Relaxed crystal structures

PrOs (Pnma), relaxed in r2SCAN:
{"group": "Pnma", "cell": {"a": 8.503, "b": 4.305, "c": 5.665}, "sites": [["Pr", "4c", 0.1759, 0.25, 0.085], ["Os", "4c", 0.0278, 0.25, 0.5781]]}

PrOs2 (Fd-3m), relaxed in r2SCAN:
{"group": "Fd-3m", "origin": 2, "cell": {"a": 7.694}, "sites": [["Pr", "8b", 0.375, 0.375, 0.375], ["Os", "16c", 0, 0, 0]]}

PrOs2 (Fd-3m), relaxed in PBEsol:
{"group": "Fd-3m", "origin": 2, "cell": {"a": 7.644}, "sites": [["Pr", "8b", 0.375, 0.375, 0.375], ["Os", "16c", 0, 0, 0]]}

HfSi (Pnma), relaxed in PBEsol:
{"group": "Pnma", "cell": {"a": 6.825, "b": 3.758, "c": 5.202}, "sites": [["Hf", "4c", 0.1755, 0.25, 0.1262], ["Si", "4c", 0.0432, 0.25, 0.6403]]}
